Relaxed structures from a DFT study of Al substituting for Ru at the coincidence interface of RuAl(110) with Ta-terminated WC-type TaN(0001)

They can include metastable forms and reference structures, such as a clean host or a free molecule. Learned potentials proposed many of the starting structures, and made any amorphous part.

A periodic cell (Al73N60Ru71Ta80), relaxed in r2SCAN with the first 64 atoms held:
284
Lattice="5.9655 8.4365 0 -11.931 8.4365 0 0.6049 -0.4314 24.0188" pbc="T T T"
Ru -0.198 3.877 0.05
Ru 2.674 3.873 0.046
Ru -9.371 7.977 0.029
Ru 2.785 8.096 0.05
Ru 5.657 8.091 0.046
Ru -6.388 12.195 0.029
Ru -3.021 3.96 0.136
Ru -6.536 7.944 0.085
Ru -0.039 8.178 0.136
Ru -3.553 12.163 0.085
Al -7.869 5.762 0.229
Al -4.887 9.981 0.229
Al 1.196 1.733 0.281
Al -4.742 5.963 0.293
Al 4.179 5.951 0.281
Al -1.648 6.105 0.28
Al -1.759 10.181 0.293
Al 1.334 10.323 0.28
Al -1.744 1.773 0.514
Al 1.239 5.992 0.514
Al -7.832 10.123 0.498
Al -4.849 14.341 0.498
N -7.121 5.087 20.329
N -4.138 9.305 20.329
N 0.288 2.91 20.411
N 2.993 4.179 20.408
N -2.124 4.574 20.388
N 0.577 5.854 20.417
N -4.454 6.329 20.361
N -9.497 6.762 20.38
N 3.271 7.128 20.411
N -1.829 7.568 20.38
N -6.803 8.029 20.374
N 5.976 8.397 20.408
N 0.858 8.792 20.388
N -9.223 9.69 20.395
N 3.56 10.072 20.417
N -1.472 10.547 20.361
N -6.514 10.981 20.38
N 1.154 11.786 20.38
N -3.82 12.247 20.374
N -6.24 13.908 20.395
Ta -5.48 4.962 21.841
Ta -7.744 6.663 21.811
Ta -5.074 7.925 21.828
Ta -2.498 9.18 21.841
Ta -4.761 10.881 21.811
Ta -2.091 12.143 21.828
Ta -0.699 1.495 21.908
Ta 2.005 2.802 21.868
Ta -3.192 3.158 21.86
Ta -0.463 4.375 21.855
Ta 2.284 5.713 21.908
Ta -2.798 6.119 21.855
Ta 4.987 7.02 21.868
Ta -0.21 7.376 21.86
Ta -10.173 8.265 21.854
Ta 2.52 8.593 21.855
Ta -7.499 9.578 21.879
Ta 0.185 10.337 21.855
Ta -7.19 12.484 21.854
Ta -4.517 13.796 21.879
Ru -2.602 7.623 24.012
Ru 0.381 11.841 24.012
Al -4.736 3.889 2.289
Ru -6.279 5.94 2.275
Ru -3.239 5.981 2.314
Al -10.755 8.025 2.331
Al -4.772 8.03 2.268
Al -1.751 8.107 2.29
Ru -6.26 10.126 2.333
Ru -3.296 10.159 2.281
Ru -0.256 10.199 2.317
Al -7.771 12.242 2.333
Al -1.789 12.248 2.268
Ru -3.279 14.343 2.33
Ru -0.242 1.748 2.411
Al -1.714 3.871 2.388
Al 1.213 3.886 2.357
Ru -0.282 5.999 2.382
Ru 2.74 5.966 2.411
Al -7.813 8.038 2.361
Al 1.266 8.089 2.391
Al 4.195 8.105 2.356
Ru -9.307 10.172 2.389
Ru 2.697 10.216 2.385
Al -4.832 12.256 2.362
Ru -6.326 14.389 2.387
Ru -3.259 3.867 4.45
Al -7.743 5.946 4.43
Al -4.762 5.958 4.417
Ru -9.259 8.059 4.431
Ru -6.246 8.055 4.408
Ru -3.264 8.067 4.409
Al -4.76 10.164 4.447
Al -1.777 10.177 4.433
Ru -6.277 12.272 4.434
Ru -3.264 12.27 4.408
Ru -0.282 12.282 4.41
Al -4.777 14.38 4.443
Al -1.772 1.761 4.516
Al 1.197 1.754 4.538
Ru -0.28 3.872 4.483
Ru 2.695 3.859 4.461
Al -1.76 5.979 4.481
Al 1.21 5.982 4.513
Al 4.18 5.971 4.535
Ru -0.278 8.091 4.455
Ru 2.702 8.093 4.482
Ru 5.677 8.078 4.459
Al -7.752 10.162 4.457
Al 1.21 10.196 4.504
Al -4.754 3.856 6.544
Ru -6.261 5.949 6.527
Ru -3.246 5.962 6.545
Al -7.745 8.06 6.486
Al -4.763 8.061 6.525
Al -4.767 12.274 6.486
Al -1.772 12.28 6.531
Ru -3.291 14.389 6.52
Ru -0.29 1.771 6.623
Al -1.776 3.867 6.614
Al 1.204 3.875 6.578
Ru -0.28 5.981 6.625
Ru 2.694 5.988 6.617
Al -10.716 8.094 6.55
Al -1.767 8.076 6.551
Al 1.204 8.093 6.61
Al 4.189 8.094 6.571
Ru -9.212 10.197 6.582
Ru -6.257 10.168 6.555
Ru -3.271 10.167 6.55
Ru -0.287 10.188 6.593
Ru 2.703 10.202 6.632
Al -7.731 12.307 6.554
Ru -6.229 14.416 6.577
Al -4.764 5.978 8.514
Al -7.804 5.924 8.558
Ru -9.175 8.076 8.631
Al -1.828 10.167 8.634
Ru -6.192 12.299 8.63
Ru -3.32 12.286 8.616
Al 1.271 1.78 8.666
Ru -0.263 3.903 8.746
Ru 2.708 3.9 8.671
Al -1.8 5.94 8.748
Al 4.263 5.991 8.66
Ru -6.319 8.039 8.661
Ru -3.267 8.033 8.671
Ru 2.738 8.11 8.733
Ru 5.694 8.114 8.666
Al -7.716 10.225 8.681
Al -4.776 10.155 8.654
Ru -0.261 12.306 8.727
Al -4.726 14.44 8.673
Al -1.753 1.804 8.767
Ru -3.307 3.867 8.757
Al 1.242 6.015 8.756
Ru -0.31 8.063 8.753
Al 1.193 10.153 8.75
Al -10.676 8.13 10.528
Al -4.792 8.162 10.51
Al -1.892 12.192 10.518
Al -7.683 12.348 10.525
Al 1.234 8.101 10.747
Al -4.743 12.285 10.742
Al -4.827 3.572 10.828
Al -1.794 3.931 10.764
Al 1.362 4.017 10.778
Al -1.89 7.86 10.79
Al -7.811 8.153 10.769
Al 4.361 8.222 10.77
Ru -0.041 1.893 10.921
Ru -3.795 5.886 10.946
Al -6.348 5.951 10.854
Ru 2.982 6.097 10.928
Ru -0.563 10.072 10.923
Ru -0.154 5.966 11.04
Ru -3.374 10.115 10.982
Ru -6.271 10.217 10.977
Ru -9.147 10.252 10.987
Ru -6.101 14.432 10.982
Ru -3.172 14.421 10.961
Ru 2.798 10.156 11.05
Ta -5.139 7.87 13.148
Ta -7.263 12.466 13.149
Ta -0.804 1.465 13.213
Ta 1.917 2.69 13.214
Ta -3.086 3.256 13.216
Ta -0.418 4.422 13.207
Ta 2.173 5.687 13.206
Ta -2.712 6.202 13.174
Ta -7.819 6.555 13.207
Ta 4.912 6.908 13.209
Ta -0.113 7.475 13.206
Ta -10.254 8.253 13.153
Ta 2.574 8.635 13.207
Ta -2.378 9.174 13.219
Ta -7.538 9.552 13.189
Ta 0.288 10.439 13.213
Ta -4.809 10.803 13.178
Ta -2.14 12.107 13.166
Ta -4.561 13.759 13.177
Ta -5.398 4.935 13.268
N 2.961 4.166 14.648
N -4.425 6.326 14.646
N -6.841 8.003 14.642
N -4.14 9.279 14.638
N -9.257 9.665 14.65
N -6.553 10.933 14.638
N -3.864 12.223 14.644
N -6.271 13.883 14.647
N -3.566 15.156 14.641
N 0.256 2.88 14.682
N -4.742 3.383 14.716
N -2.072 4.62 14.69
N -7.126 5.062 14.679
N 0.554 5.866 14.681
N 3.244 7.096 14.679
N -1.764 7.594 14.695
N 5.945 8.383 14.655
N 0.912 8.839 14.692
N 3.537 10.084 14.688
N -1.442 10.541 14.661
Ta -0.708 1.498 16.101
Ta 1.978 2.773 16.089
Ta -3.074 3.211 16.104
Ta -0.403 4.458 16.1
Ta -5.448 4.92 16.097
Ta 2.275 5.716 16.097
Ta -2.766 6.175 16.085
Ta -7.84 6.603 16.076
Ta 4.962 6.99 16.088
Ta -0.093 7.427 16.098
Ta -5.149 7.873 16.055
Ta -10.245 8.263 16.066
Ta 2.58 8.675 16.101
Ta -2.468 9.133 16.081
Ta -7.551 9.541 16.072
Ta 0.216 10.392 16.097
Ta -4.859 10.819 16.064
Ta -2.168 12.089 16.064
Ta -7.263 12.48 16.062
Ta -4.568 13.76 16.072
N 0.292 2.908 17.542
N 2.984 4.183 17.532
N -2.086 4.61 17.536
N -7.144 5.056 17.512
N 0.595 5.864 17.542
N -4.458 6.325 17.515
N 3.275 7.125 17.541
N -1.783 7.573 17.527
N -6.841 8.014 17.509
N 5.967 8.401 17.534
N 0.896 8.826 17.538
N -4.162 9.274 17.503
N -9.239 9.674 17.523
N 3.578 10.082 17.544
N -1.479 10.54 17.516
N -6.555 10.953 17.511
N 1.201 11.791 17.535
N -3.86 12.231 17.507
N -6.257 13.892 17.522
N -3.573 15.172 17.514
Ta -7.833 6.614 18.943
Ta -5.146 7.879 18.942
Ta -4.85 10.832 18.939
Ta -2.164 12.096 18.945
Ta -0.702 1.504 18.997
Ta 1.991 2.78 18.976
Ta -3.089 3.192 18.978
Ta -0.406 4.458 18.982
Ta -5.452 4.916 18.957
Ta 2.28 5.722 18.995
Ta -2.781 6.16 18.965
Ta 4.973 6.998 18.976
Ta -0.107 7.41 18.976
Ta -10.23 8.282 18.965
Ta 2.576 8.676 18.983
Ta -2.47 9.134 18.952
Ta -7.536 9.56 18.969
Ta 0.201 10.377 18.967
Ta -7.247 12.5 18.964
Ta -4.553 13.778 18.969

A periodic cell (Al73N60Ru71Ta80), relaxed in r2SCAN with the first 64 atoms held:
284
Lattice="5.9655 8.4365 0 -11.931 8.4365 0 0.6049 -0.4314 24.0188" pbc="T T T"
Ru -0.198 3.877 0.05
Ru 2.674 3.873 0.046
Ru -9.371 7.977 0.029
Ru 2.785 8.096 0.05
Ru 5.657 8.091 0.046
Ru -6.388 12.195 0.029
Ru -3.021 3.96 0.136
Ru -6.536 7.944 0.085
Ru -0.039 8.178 0.136
Ru -3.553 12.163 0.085
Al -7.869 5.762 0.229
Al -4.887 9.981 0.229
Al 1.196 1.733 0.281
Al -4.742 5.963 0.293
Al 4.179 5.951 0.281
Al -1.648 6.105 0.28
Al -1.759 10.181 0.293
Al 1.334 10.323 0.28
Al -1.744 1.773 0.514
Al 1.239 5.992 0.514
Al -7.832 10.123 0.498
Al -4.849 14.341 0.498
N -7.121 5.087 20.329
N -4.138 9.305 20.329
N 0.288 2.91 20.411
N 2.993 4.179 20.408
N -2.124 4.574 20.388
N 0.577 5.854 20.417
N -4.454 6.329 20.361
N -9.497 6.762 20.38
N 3.271 7.128 20.411
N -1.829 7.568 20.38
N -6.803 8.029 20.374
N 5.976 8.397 20.408
N 0.858 8.792 20.388
N -9.223 9.69 20.395
N 3.56 10.072 20.417
N -1.472 10.547 20.361
N -6.514 10.981 20.38
N 1.154 11.786 20.38
N -3.82 12.247 20.374
N -6.24 13.908 20.395
Ta -5.48 4.962 21.841
Ta -7.744 6.663 21.811
Ta -5.074 7.925 21.828
Ta -2.498 9.18 21.841
Ta -4.761 10.881 21.811
Ta -2.091 12.143 21.828
Ta -0.699 1.495 21.908
Ta 2.005 2.802 21.868
Ta -3.192 3.158 21.86
Ta -0.463 4.375 21.855
Ta 2.284 5.713 21.908
Ta -2.798 6.119 21.855
Ta 4.987 7.02 21.868
Ta -0.21 7.376 21.86
Ta -10.173 8.265 21.854
Ta 2.52 8.593 21.855
Ta -7.499 9.578 21.879
Ta 0.185 10.337 21.855
Ta -7.19 12.484 21.854
Ta -4.517 13.796 21.879
Ru -2.602 7.623 24.012
Ru 0.381 11.841 24.012
Al -4.76 3.883 2.266
Al 1.203 3.883 2.346
Ru -6.288 5.941 2.281
Ru -3.246 5.976 2.32
Al -10.756 8.024 2.334
Al -4.774 8.026 2.269
Al -1.761 8.101 2.291
Ru -6.262 10.12 2.335
Ru -3.302 10.157 2.283
Ru -0.265 10.188 2.321
Al -7.753 12.243 2.31
Al -1.795 12.243 2.264
Ru -3.283 14.339 2.336
Ru -0.246 1.738 2.41
Al -1.716 3.866 2.38
Ru -0.291 5.996 2.385
Ru 2.737 5.961 2.409
Al -7.824 8.036 2.361
Al 1.261 8.083 2.393
Al 4.188 8.103 2.36
Ru -9.309 10.169 2.389
Ru 2.692 10.211 2.385
Al -4.837 12.255 2.361
Ru -6.324 14.394 2.391
Ru -3.307 3.86 4.401
Ru 2.724 3.852 4.409
Al -7.759 5.943 4.449
Al -4.779 5.957 4.433
Ru -6.258 8.046 4.405
Ru -9.27 8.054 4.439
Ru -3.272 8.058 4.416
Al -4.77 10.157 4.449
Al -1.787 10.164 4.434
Ru -6.279 12.271 4.438
Ru -3.274 12.263 4.41
Ru -0.303 12.281 4.406
Al -1.779 1.758 4.524
Al 1.186 1.753 4.544
Ru -0.291 3.867 4.469
Al -1.783 5.962 4.515
Al 1.202 5.968 4.52
Al 4.178 5.976 4.541
Ru -0.293 8.064 4.458
Ru 2.691 8.086 4.484
Ru 5.672 8.077 4.464
Al -7.75 10.152 4.461
Al 1.185 10.179 4.501
Al -4.775 14.378 4.465
Al 1.303 3.858 6.425
Al -4.782 3.841 6.535
Al -1.894 3.857 6.465
Al -7.756 8.056 6.488
Al -4.785 8.053 6.523
Ru -3.288 10.154 6.55
Al -4.773 12.277 6.495
Al -1.794 12.268 6.532
Ru -6.28 5.937 6.551
Ru -3.298 5.953 6.587
Ru 2.686 5.982 6.624
Al -1.778 8.034 6.562
Al -10.732 8.093 6.562
Al 1.172 8.061 6.609
Al 4.186 8.103 6.57
Ru -9.217 10.186 6.583
Ru -6.265 10.172 6.565
Ru -0.314 10.16 6.589
Ru 2.67 10.189 6.623
Al -7.758 12.305 6.555
Ru -6.24 14.412 6.587
Ru -3.285 14.385 6.564
Ru -0.295 1.855 6.707
Ru -0.288 5.862 6.726
Al -0.238 3.852 8.611
Al -4.847 5.945 8.636
Ru -9.181 8.025 8.649
Ru -6.333 8.062 8.623
Al -1.859 10.161 8.642
Ru -6.237 12.29 8.631
Ru -3.346 12.276 8.633
Al 1.346 1.635 8.671
Ru -3.233 3.864 8.729
Ru 2.557 3.885 8.703
Al -7.757 5.899 8.671
Al -1.881 6.03 8.747
Al 4.233 5.984 8.661
Ru -3.314 8.059 8.667
Ru 2.715 8.107 8.726
Ru 5.672 8.118 8.679
Al -7.747 10.209 8.688
Al -4.801 10.155 8.671
Al 1.182 10.156 8.745
Ru -0.288 12.238 8.678
Al -4.761 14.424 8.693
Al -1.855 1.713 8.75
Al 1.276 6.103 8.782
Ru -0.329 8.062 8.761
Al -4.87 8.05 10.514
Al -1.866 12.249 10.516
Al -7.734 12.335 10.519
Al -10.717 8.131 10.554
Al 1.221 8.137 10.745
Al -4.776 12.295 10.741
Ru -0.11 2.024 10.814
Al -4.864 3.675 10.778
Al -1.86 3.936 10.829
Al -1.926 7.914 10.78
Al -7.74 8.065 10.754
Al 4.328 8.245 10.781
Al 1.414 4.063 10.911
Ru -3.563 5.894 10.907
Ru 2.931 6.112 10.921
Ru -0.579 10.084 10.928
Ru -6.382 5.867 10.994
Ru -0.229 5.983 11.013
Ru -3.414 10.105 10.993
Ru -9.169 10.198 10.992
Ru -6.29 10.222 10.979
Ru 2.773 10.193 11.029
Ru -6.175 14.435 10.983
Ru -3.291 14.429 10.99
Ta -0.774 1.461 13.176
Ta 1.93 2.679 13.228
Ta -3.09 3.253 13.229
Ta -0.415 4.419 13.215
Ta -5.36 4.968 13.224
Ta 2.193 5.687 13.229
Ta -2.682 6.212 13.203
Ta -7.784 6.586 13.185
Ta 4.912 6.91 13.213
Ta -0.106 7.466 13.197
Ta -5.107 7.896 13.15
Ta -10.237 8.236 13.166
Ta 2.578 8.642 13.204
Ta -2.371 9.188 13.223
Ta -7.54 9.56 13.183
Ta 0.303 10.438 13.206
Ta -4.806 10.806 13.18
Ta -2.123 12.113 13.153
Ta -7.268 12.468 13.151
Ta -4.562 13.779 13.18
N -6.831 8.012 14.641
N -4.123 9.298 14.646
N -6.549 10.938 14.64
N -3.849 12.229 14.639
N -3.563 15.153 14.645
N 0.263 2.879 14.678
N -4.736 3.385 14.715
N 2.966 4.165 14.66
N -2.065 4.622 14.695
N -7.105 5.077 14.651
N 0.561 5.865 14.685
N -4.412 6.338 14.653
N 3.248 7.1 14.683
N -1.75 7.604 14.703
N 5.95 8.381 14.653
N 0.916 8.84 14.686
N -9.25 9.66 14.659
N 3.553 10.083 14.671
N -1.43 10.555 14.654
N -6.271 13.882 14.651
Ta -0.703 1.498 16.091
Ta 1.983 2.772 16.094
Ta -3.068 3.212 16.104
Ta -0.397 4.458 16.102
Ta -5.44 4.923 16.088
Ta 2.279 5.718 16.104
Ta -2.759 6.18 16.092
Ta -7.833 6.606 16.067
Ta 4.965 6.991 16.09
Ta -0.086 7.432 16.099
Ta -5.141 7.879 16.055
Ta -10.241 8.262 16.069
Ta 2.587 8.677 16.098
Ta -2.458 9.141 16.085
Ta -7.544 9.543 16.074
Ta 0.224 10.397 16.093
Ta -4.851 10.825 16.065
Ta -2.159 12.097 16.056
Ta -7.258 12.481 16.066
Ta -4.562 13.76 16.072
N 0.295 2.908 17.541
N 2.987 4.184 17.536
N -2.082 4.611 17.538
N -7.139 5.059 17.505
N 0.598 5.866 17.544
N -4.454 6.327 17.515
N 3.278 7.128 17.542
N -1.777 7.577 17.529
N -6.836 8.015 17.507
N 5.969 8.403 17.533
N 0.9 8.829 17.536
N -4.157 9.278 17.503
N -9.235 9.674 17.525
N 3.583 10.083 17.541
N -1.472 10.545 17.515
N -6.55 10.954 17.512
N 1.205 11.794 17.532
N -3.854 12.234 17.506
N -6.253 13.893 17.523
N -3.567 15.172 17.513
Ta -7.83 6.615 18.941
Ta -5.143 7.88 18.942
Ta -4.847 10.833 18.94
Ta -2.161 12.098 18.943
Ta -0.7 1.505 18.995
Ta 1.992 2.78 18.978
Ta -3.087 3.193 18.978
Ta -0.405 4.458 18.983
Ta -5.45 4.918 18.954
Ta 2.282 5.723 18.998
Ta -2.779 6.161 18.966
Ta 4.975 6.999 18.977
Ta -0.105 7.412 18.977
Ta -10.228 8.282 18.966
Ta 2.578 8.677 18.982
Ta -2.468 9.136 18.953
Ta -7.533 9.561 18.969
Ta 0.204 10.379 18.966
Ta -7.245 12.501 18.965
Ta -4.551 13.779 18.969

A periodic cell (Al73N60Ru71Ta80), relaxed in r2SCAN with the first 64 atoms held:
284
Lattice="5.9655 8.4365 0 -11.931 8.4365 0 0.6049 -0.4314 24.0188" pbc="T T T"
Ru -0.198 3.877 0.05
Ru 2.674 3.873 0.046
Ru -9.371 7.977 0.029
Ru 2.785 8.096 0.05
Ru 5.657 8.091 0.046
Ru -6.388 12.195 0.029
Ru -3.021 3.96 0.136
Ru -6.536 7.944 0.085
Ru -0.039 8.178 0.136
Ru -3.553 12.163 0.085
Al -7.869 5.762 0.229
Al -4.887 9.981 0.229
Al 1.196 1.733 0.281
Al -4.742 5.963 0.293
Al 4.179 5.951 0.281
Al -1.648 6.105 0.28
Al -1.759 10.181 0.293
Al 1.334 10.323 0.28
Al -1.744 1.773 0.514
Al 1.239 5.992 0.514
Al -7.832 10.123 0.498
Al -4.849 14.341 0.498
N -7.121 5.087 20.329
N -4.138 9.305 20.329
N 0.288 2.91 20.411
N 2.993 4.179 20.408
N -2.124 4.574 20.388
N 0.577 5.854 20.417
N -4.454 6.329 20.361
N -9.497 6.762 20.38
N 3.271 7.128 20.411
N -1.829 7.568 20.38
N -6.803 8.029 20.374
N 5.976 8.397 20.408
N 0.858 8.792 20.388
N -9.223 9.69 20.395
N 3.56 10.072 20.417
N -1.472 10.547 20.361
N -6.514 10.981 20.38
N 1.154 11.786 20.38
N -3.82 12.247 20.374
N -6.24 13.908 20.395
Ta -5.48 4.962 21.841
Ta -7.744 6.663 21.811
Ta -5.074 7.925 21.828
Ta -2.498 9.18 21.841
Ta -4.761 10.881 21.811
Ta -2.091 12.143 21.828
Ta -0.699 1.495 21.908
Ta 2.005 2.802 21.868
Ta -3.192 3.158 21.86
Ta -0.463 4.375 21.855
Ta 2.284 5.713 21.908
Ta -2.798 6.119 21.855
Ta 4.987 7.02 21.868
Ta -0.21 7.376 21.86
Ta -10.173 8.265 21.854
Ta 2.52 8.593 21.855
Ta -7.499 9.578 21.879
Ta 0.185 10.337 21.855
Ta -7.19 12.484 21.854
Ta -4.517 13.796 21.879
Ru -2.602 7.623 24.012
Ru 0.381 11.841 24.012
Al -1.816 12.235 2.24
Al -4.731 3.88 2.276
Al 1.232 3.879 2.332
Ru -6.282 5.929 2.281
Ru -3.24 5.976 2.321
Al -10.757 8.016 2.335
Al -4.779 8.019 2.266
Al -1.752 8.097 2.292
Ru -6.263 10.117 2.335
Ru -3.3 10.139 2.284
Ru -0.26 10.191 2.317
Al -7.771 12.237 2.33
Ru -3.281 14.336 2.335
Ru -0.241 1.736 2.41
Al -1.718 3.862 2.377
Ru -0.286 5.988 2.385
Ru 2.742 5.964 2.411
Al -7.809 8.028 2.362
Al 1.263 8.08 2.396
Al 4.196 8.097 2.357
Ru -9.304 10.159 2.39
Ru 2.696 10.201 2.384
Al -4.829 12.244 2.361
Ru -6.322 14.377 2.392
Ru -3.263 3.849 4.434
Ru -0.247 3.856 4.43
Al -7.754 5.936 4.447
Al -4.763 5.932 4.439
Ru -9.257 8.041 4.43
Ru -6.242 8.033 4.415
Ru -3.274 8.042 4.412
Al -4.763 10.146 4.449
Al -1.79 10.146 4.437
Ru -6.276 12.26 4.434
Ru -3.27 12.252 4.411
Ru -0.324 12.267 4.353
Al -1.775 1.749 4.522
Al 1.202 1.728 4.537
Ru 2.705 3.838 4.457
Al -1.779 5.955 4.514
Al 1.221 5.971 4.512
Al 4.175 5.959 4.539
Ru -0.284 8.067 4.455
Ru 2.702 8.089 4.489
Ru 5.674 8.059 4.464
Al -7.744 10.143 4.462
Al 1.202 10.18 4.507
Al -4.765 14.365 4.463
Al -4.872 3.833 6.387
Al -1.681 3.852 6.459
Al -7.748 8.042 6.487
Al -4.757 8.019 6.535
Al -1.79 8.022 6.548
Al -10.708 8.061 6.549
Al -1.772 12.248 6.522
Al -4.764 12.258 6.495
Ru -0.285 1.739 6.618
Al 1.209 3.845 6.559
Ru -6.271 5.926 6.553
Ru -0.267 5.955 6.624
Ru 2.695 5.966 6.622
Al 1.216 8.082 6.608
Al 4.174 8.088 6.582
Ru -6.248 10.145 6.563
Ru -3.282 10.137 6.558
Ru -0.302 10.147 6.592
Ru -9.208 10.172 6.579
Al -7.734 12.282 6.56
Ru -6.233 14.392 6.578
Ru -3.269 14.359 6.565
Ru -3.282 5.841 6.677
Ru 2.69 10.284 6.722
Al -3.33 3.846 8.606
Ru -9.173 8.041 8.629
Ru -6.325 8.08 8.639
Al -1.838 10.129 8.646
Ru -6.194 12.265 8.639
Ru -3.299 12.251 8.625
Al 1.272 1.727 8.653
Ru -0.346 3.84 8.715
Ru 2.683 3.863 8.677
Al -7.745 5.901 8.672
Al 4.251 5.948 8.659
Al -4.914 6.041 8.653
Al -1.71 5.982 8.747
Ru -3.271 7.992 8.678
Ru -0.318 8.034 8.743
Ru 5.709 8.045 8.665
Ru 2.722 8.077 8.744
Al -4.766 10.122 8.679
Al -7.734 10.209 8.685
Ru -0.15 12.225 8.694
Al -4.725 14.388 8.685
Al -1.688 1.658 8.764
Al 1.218 5.971 8.76
Al 1.126 10.027 8.773
Al -4.816 7.99 10.53
Al -10.664 8.063 10.529
Al -1.818 12.223 10.502
Al -7.704 12.299 10.533
Al -4.734 12.263 10.741
Al -1.692 3.793 10.826
Al 1.305 3.966 10.755
Ru -3.466 5.706 10.832
Al -1.904 7.854 10.797
Al 1.207 8.021 10.75
Al -7.736 8.057 10.755
Al 4.331 8.163 10.755
Ru -0.044 1.798 10.893
Al -4.948 3.608 10.911
Ru 2.941 6.039 10.908
Ru -0.551 10.033 10.929
Ru -6.348 5.876 10.982
Ru -0.252 5.912 11.032
Ru -3.386 10.067 10.983
Ru 2.756 10.126 11.018
Ru -9.15 10.19 10.993
Ru -6.261 10.194 10.985
Ru -6.151 14.395 10.993
Ru -3.259 14.393 10.976
Ta -2.128 12.111 13.148
Ta -0.798 1.481 13.209
Ta 1.929 2.701 13.211
Ta -3.11 3.274 13.22
Ta -0.407 4.442 13.226
Ta -5.363 4.983 13.24
Ta 2.181 5.698 13.209
Ta -2.706 6.226 13.184
Ta -7.788 6.586 13.187
Ta 4.909 6.918 13.21
Ta -0.123 7.486 13.216
Ta -5.131 7.897 13.159
Ta -10.246 8.259 13.153
Ta 2.571 8.664 13.193
Ta -2.383 9.183 13.223
Ta -7.545 9.564 13.18
Ta 0.288 10.44 13.226
Ta -4.805 10.807 13.183
Ta -7.262 12.477 13.154
Ta -4.557 13.777 13.175
N -6.839 8.017 14.644
N -4.13 9.301 14.65
N -9.259 9.672 14.648
N -6.552 10.943 14.64
N -3.852 12.233 14.638
N -6.274 13.889 14.645
N -3.569 15.16 14.639
N 0.259 2.886 14.681
N -4.741 3.392 14.716
N 2.962 4.176 14.652
N -2.076 4.638 14.686
N -7.114 5.079 14.654
N 0.552 5.874 14.687
N -4.424 6.346 14.665
N 3.241 7.109 14.674
N -1.76 7.605 14.704
N 5.944 8.394 14.65
N 0.91 8.846 14.691
N 3.538 10.095 14.683
N -1.437 10.558 14.66
Ta -0.708 1.505 16.098
Ta 1.978 2.779 16.089
Ta -3.073 3.219 16.103
Ta -0.403 4.465 16.104
Ta -5.447 4.928 16.093
Ta 2.275 5.724 16.098
Ta -2.765 6.186 16.09
Ta -7.84 6.611 16.068
Ta 4.961 6.997 16.086
Ta -0.091 7.436 16.102
Ta -5.147 7.884 16.06
Ta -10.245 8.268 16.064
Ta 2.581 8.682 16.099
Ta -2.464 9.145 16.087
Ta -7.55 9.549 16.072
Ta 0.219 10.402 16.099
Ta -4.856 10.83 16.066
Ta -2.164 12.1 16.057
Ta -7.262 12.487 16.064
Ta -4.567 13.767 16.069
N 0.293 2.912 17.542
N 2.984 4.188 17.533
N -2.087 4.615 17.538
N -7.144 5.062 17.507
N 0.596 5.87 17.543
N -4.458 6.332 17.517
N 3.275 7.131 17.54
N -1.782 7.579 17.531
N -6.841 8.02 17.508
N 5.966 8.406 17.532
N 0.898 8.832 17.538
N -4.161 9.281 17.505
N -9.239 9.679 17.522
N 3.578 10.087 17.543
N -1.477 10.548 17.517
N -6.554 10.958 17.511
N 1.202 11.798 17.534
N -3.858 12.238 17.506
N -6.256 13.897 17.521
N -3.572 15.176 17.512
Ta -7.833 6.617 18.941
Ta -5.146 7.882 18.944
Ta -4.85 10.835 18.94
Ta -2.163 12.1 18.944
Ta -0.702 1.506 18.996
Ta 1.991 2.783 18.976
Ta -3.089 3.195 18.978
Ta -0.406 4.461 18.983
Ta -5.452 4.92 18.956
Ta 2.281 5.725 18.996
Ta -2.781 6.163 18.966
Ta 4.974 7.001 18.976
Ta -0.107 7.413 18.978
Ta -10.23 8.284 18.964
Ta 2.577 8.678 18.982
Ta -2.47 9.138 18.954
Ta -7.536 9.563 18.969
Ta 0.202 10.381 18.968
Ta -7.247 12.503 18.964
Ta -4.553 13.781 18.968
